Relaxed surfaces of Ag2SiZnSe4 (I-4)

Miller indices refer to the conventional cell with roughly a = 5.9 Å, c = 10.9 Å. A slab's termination, or an adsorbate's site, needn't be the most stable one. Unless it was free, the lattice is the bulk crystal's, which may come from another functional.

A (001) slab (12 Ag, 24 Se, 6 Si and 6 Zn atoms), relaxed in r2SCAN+rVV10 with the first 20 atoms held:
48
Lattice="5.9547 0 0 0 11.9095 0 0 0 30.4612" pbc="T T F"
Zn 2.977 0 12.554
Ag 0 2.977 12.554
Zn 2.977 5.955 12.554
Ag 0 8.932 12.554
Se 1.723 1.571 13.937
Se 4.232 4.383 13.937
Se 1.723 7.526 13.937
Se 4.232 10.338 13.937
Ag 0 0 15.231
Si 2.977 2.977 15.231
Ag 0 5.955 15.231
Si 2.977 8.932 15.231
Se 4.383 1.723 16.524
Se 1.571 4.232 16.524
Se 4.383 7.677 16.524
Se 1.571 10.187 16.524
Ag 2.977 0 17.907
Zn 0 2.977 17.907
Ag 2.977 5.955 17.907
Zn 0 8.932 17.907
Se 0.887 1.255 8.245
Se 4.81 4.735 8.401
Se 1.236 7.414 8.395
Ag 3.043 0.043 8.497
Se 4.863 10.258 8.517
Zn 0.587 3.352 9.227
Si 5.922 6.269 9.721
Ag 2.836 8.965 9.724
Si 5.841 11.776 9.819
Ag 3.304 3.347 10.005
Se 4.516 1.261 11.144
Se 1.286 4.779 11.151
Se 4.474 7.296 11.175
Se 1.371 10.695 11.201
Se 1.024 7.165 19.195
Se 1.348 1.464 19.27
Se 4.657 4.48 19.273
Se 4.745 10.59 19.409
Ag 3.056 7.635 20.541
Si 0.041 0.231 20.647
Ag 2.918 3.132 20.697
Si 5.941 5.663 20.801
Zn 3.243 11.508 21.142
Ag 0.563 8.64 21.628
Se 4.57 1.383 21.939
Se 1.416 4.646 22.084
Se 4.709 6.938 22.225
Se 1.265 10.981 22.211

A (107) slab (14 Ag, 28 Se, 7 Si and 7 Zn atoms), relaxed in r2SCAN+rVV10 with the first 25 atoms held:
56
Lattice="5.9547 0 0 -2.9774 21.5182 0 0 0 26.993" pbc="T T F"
Si 2.977 17.083 11.274
Se 1.406 0.438 11.357
Ag 0 4.882 11.645
Se 1.723 9.632 11.853
Ag 0 14.199 12.015
Se 1.571 18.62 12.215
Zn 2.977 1.998 12.385
Se 4.232 6.588 12.635
Si 2.977 11.315 12.756
Se -1.571 16.189 12.839
Ag 2.977 20.632 13.126
Se 1.723 3.864 13.335
Ag 0 8.431 13.497
Se 1.571 12.852 13.696
Zn 0 17.749 13.867
Se 4.232 0.82 14.117
Si 2.977 5.548 14.237
Se 4.383 10.422 14.32
Ag 2.977 14.865 14.608
Se -1.255 19.615 14.816
Ag 0 2.664 14.978
Se 1.571 7.085 15.178
Zn 0 11.981 15.348
Se 1.255 16.571 15.598
Si 0 21.298 15.719
Se 0.891 2.383 8.068
Ag 2.858 0.888 8.36
Se 1.844 20.98 8.879
Ag 2.298 3.985 9.627
Se -2.001 18.18 9.56
Si -0.109 1.274 9.745
Se 1.089 6.288 9.678
Ag 0.005 16.755 9.792
Ag -0.093 19.861 10.297
Se 1.9 15.283 10.4
Se 4.494 2.896 10.775
Ag -0.069 11.14 11.103
Se 3.888 12.532 11.107
Zn 2.414 7.261 11.207
Se 4.218 4.572 15.901
Zn 2.964 21.394 15.975
Ag 3.326 8.909 16.16
Zn -0.382 6.44 16.343
Se -1.292 13.886 16.366
Ag 2.96 18.419 16.549
Se 1.67 1.326 16.742
Se 1.013 10.377 16.9
Si -0.002 15.598 17.204
Se 1.317 20.434 17.363
Zn 3.169 15.196 17.892
Si -0.901 9.886 17.983
Se 4.546 7.707 18.149
Ag 2.087 12.323 18.263
Se -1.387 17.06 18.258
Se 1.177 14.647 18.943
Se 4.23 11.299 19.375

A (110) slab (6 Ag, 12 Se, 3 Si and 3 Zn atoms), relaxed in r2SCAN+rVV10 with the first 8 atoms held:
24
Lattice="6.8111 0 0 -1.6051 6.6193 0 0 0 25.2575" pbc="T T F"
Se -0.655 5.736 11.411
Ag 3.406 0 11.635
Zn -0.803 3.31 11.635
Se 3.686 2.594 11.859
Se 0.423 2.63 13.633
Ag 0 0 13.74
Si 2.603 3.31 13.74
Se 2.75 5.588 13.847
Se 3.453 2.461 6.802
Se -0.557 5.938 7.658
Zn 3.198 0.487 7.949
Ag 5.481 3.395 7.973
Ag 2.812 3.109 9.223
Se 3.024 5.854 9.461
Si 5.188 6.618 9.503
Se 0.249 2.276 9.714
Se 3.556 2.361 15.608
Zn 1.651 6.543 15.795
Ag -0.626 2.775 16.057
Se -0.62 5.63 16.071
Si 6.454 0.39 17.242
Ag 2.12 3.672 17.332
Se 2.882 6.157 17.932
Se 0.259 2.147 18.45

A (107) slab (14 Ag, 28 Se, 7 Si and 7 Zn atoms), relaxed in r2SCAN+rVV10 with the first 29 atoms held:
56
Lattice="5.9547 0 0 -2.9774 21.5182 0 0 0 28.4746" pbc="T T F"
Ag 0 4.882 11.645
Se 1.723 9.632 11.853
Ag 0 14.199 12.015
Se 1.571 18.62 12.215
Zn 2.977 1.998 12.385
Se 4.232 6.588 12.635
Si 2.977 11.315 12.756
Se -1.571 16.189 12.839
Ag 2.977 20.632 13.126
Se 1.723 3.864 13.335
Ag 0 8.431 13.497
Se 1.571 12.852 13.696
Zn 0 17.749 13.867
Se 4.232 0.82 14.117
Si 2.977 5.548 14.237
Se 4.383 10.422 14.32
Ag 2.977 14.865 14.608
Se -1.255 19.615 14.816
Ag 0 2.664 14.978
Se 1.571 7.085 15.178
Zn 0 11.981 15.348
Se 1.255 16.571 15.598
Si 0 21.298 15.719
Se 4.383 4.654 15.802
Ag 2.977 9.097 16.089
Se -1.255 13.848 16.298
Ag 2.977 18.415 16.46
Se 1.571 1.317 16.659
Zn 0 6.214 16.83
Se 0.842 2.247 7.974
Ag 2.763 0.592 8.214
Se 1.834 20.857 8.855
Ag 2.653 3.167 9.417
Se -2.025 18.131 9.486
Si -0.087 1.118 9.727
Ag -0.036 16.69 9.78
Se 1.876 15.235 10.346
Ag -0.103 19.71 10.347
Se 4.673 2.801 10.832
Se 3.89 12.561 11.107
Ag -0.03 11.222 11.231
Si 2.94 17.02 11.191
Se 1.435 0.374 11.34
Zn 2.949 21.272 16.008
Se 1.33 10.848 17.097
Si 0.014 15.546 17.26
Se 1.256 20.403 17.381
Zn 3.021 15.46 17.5
Se 4.721 8.113 17.844
Ag 3.14 12.514 18.102
Se -1.358 17.066 18.233
Si 0.144 9.761 18.709
Se 1.31 14.619 18.861
Zn 3.285 9.418 19.505
Se -1.226 11.237 19.815
Se 1.298 8.58 20.238

A (112) slab (8 Ag, 16 Se, 4 Si and 4 Zn atoms), relaxed in r2SCAN+rVV10 with the first 12 atoms held:
32
Lattice="6.8111 0 0 0 8.4213 0 0 0 27.4906" pbc="T T F"
Si 4.208 0 11.393
Zn 0.803 2.105 11.393
Ag 4.208 4.211 11.393
Ag 0.803 6.316 11.393
Se 4.062 8.314 13.671
Se 0.655 2.329 13.819
Se 3.785 4.318 14.023
Se 0.523 6.092 13.987
Ag 1.605 0 14.703
Ag 5.011 2.105 14.703
Si 1.605 4.211 14.703
Zn 5.011 6.316 14.703
Se 6.064 2.54 6.872
Se 2.264 4.398 7.214
Se 5.906 6.219 7.311
Si 0.127 4.279 8.044
Ag 6.194 0.35 8.167
Ag 3.91 2.62 8.282
Zn 3.801 5.826 8.306
Se 6.703 4.106 10.341
Se 3.236 6.553 10.517
Se 3.108 1.848 10.616
Se 6.39 0.096 10.761
Se 1.468 4.078 16.99
Se 4.894 6.46 17.111
Se 0.976 0.039 17.338
Se 4.668 1.74 17.302
Ag 5.694 4.052 17.416
Zn 2.347 1.903 17.466
Ag 2.416 6.431 17.56
Si 5.667 8.301 18.347
Se 5.48 8.108 20.421

A (102) slab (12 Ag, 24 Se, 6 Si and 6 Zn atoms), relaxed in r2SCAN+rVV10 with the first 16 atoms held:
48
Lattice="5.9547 0 0 0 16.0151 0 0 0 24.6659" pbc="T T F"
Se 1.406 3.511 11.181
Se 1.723 7.463 11.35
Ag 2.977 1.365 11.371
Zn 2.977 5.369 11.371
Si 2.977 9.373 11.371
Ag 2.977 13.377 11.371
Se 1.571 11.171 11.494
Se 1.255 15.347 11.46
Se 4.383 9.304 13.172
Se 4.7 13.256 13.34
Ag 0 3.155 13.362
Ag 0 7.159 13.362
Zn 0 11.163 13.362
Si 0 15.166 13.362
Se 4.549 0.949 13.485
Se 4.232 5.126 13.451
Se 1.417 7.881 6.699
Se 1.756 11.767 7.239
Se 1.048 3.73 7.336
Se 1.555 15.431 7.518
Ag 2.593 5.876 7.858
Zn 2.533 9.469 7.888
Ag 2.538 1.823 8.099
Si 2.61 13.59 8.128
Ag 0.416 7.482 9.021
Se 4.528 13.597 9.223
Si 0.04 3.635 9.312
Ag 0.097 11.323 9.277
Se 4.716 1.696 9.4
Zn 5.946 15.681 9.415
Se 4.604 5.457 9.522
Se 4.287 9.387 9.514
Se 1.323 15.166 15.214
Se 1.758 3.04 15.318
Si 2.981 4.943 15.357
Se 1.735 6.915 15.381
Ag 2.972 13.171 15.398
Se 1.198 10.814 15.465
Zn 3.175 0.938 15.574
Ag 3.387 9.044 15.606
Zn 5.692 6.748 16.617
Ag 5.592 2.524 16.737
Si 5.313 10.615 16.722
Ag 5.194 14.659 16.82
Se 4.302 4.933 17.191
Se 4.246 12.328 17.551
Se 4.073 0.741 17.714
Se 4.824 8.707 17.783

A (123) slab (10 Ag, 20 Se, 5 Si and 5 Zn atoms), relaxed in r2SCAN+rVV10 with the first 17 atoms held:
40
Lattice="6.8111 0 0 -2.603 13.0583 0 0 0 26.3373" pbc="T T F"
Ag 2.408 12.699 11.032
Se 5.96 2.043 11.469
Si -0.998 10.663 11.565
Se -0.047 12.707 11.943
Zn 2.408 8.626 12.099
Se 3.634 10.732 12.25
Ag -0.998 6.59 12.632
Se 0.085 9.024 12.734
Ag 2.408 4.553 13.166
Se 3.357 6.954 13.603
Si 5.813 2.517 13.7
Se -0.047 4.56 14.077
Zn 2.408 0.48 14.233
Se 3.634 2.585 14.384
Ag 3.21 11.502 14.767
Se 0.085 0.878 14.869
Ag -0.195 9.465 15.3
Se 1.925 5.357 7.069
Si 1.814 5.696 9.135
Ag 1.094 9.334 9.22
Ag -1.482 8.109 9.295
Se -1.004 10.645 9.282
Se 2.823 7.698 9.864
Se -0.352 5.948 10.069
Zn 5.135 4.086 10.484
Se 2.79 4.12 10.575
Ag 1.706 1.891 11.051
Se 0.709 11.892 15.712
Si 3.12 7.381 15.855
Zn -0.524 5.899 16.014
Se 4.157 9.409 16.185
Se 1.019 7.551 16.702
Ag 3.839 3.18 16.931
Se 4.208 5.81 17.137
Ag 6.099 0.862 17.355
Si 0.484 12.37 17.99
Zn 3.564 10.8 18.088
Se 3.929 1.33 18.648
Se -1.68 12.451 18.771
Se 1.433 10.637 19.054
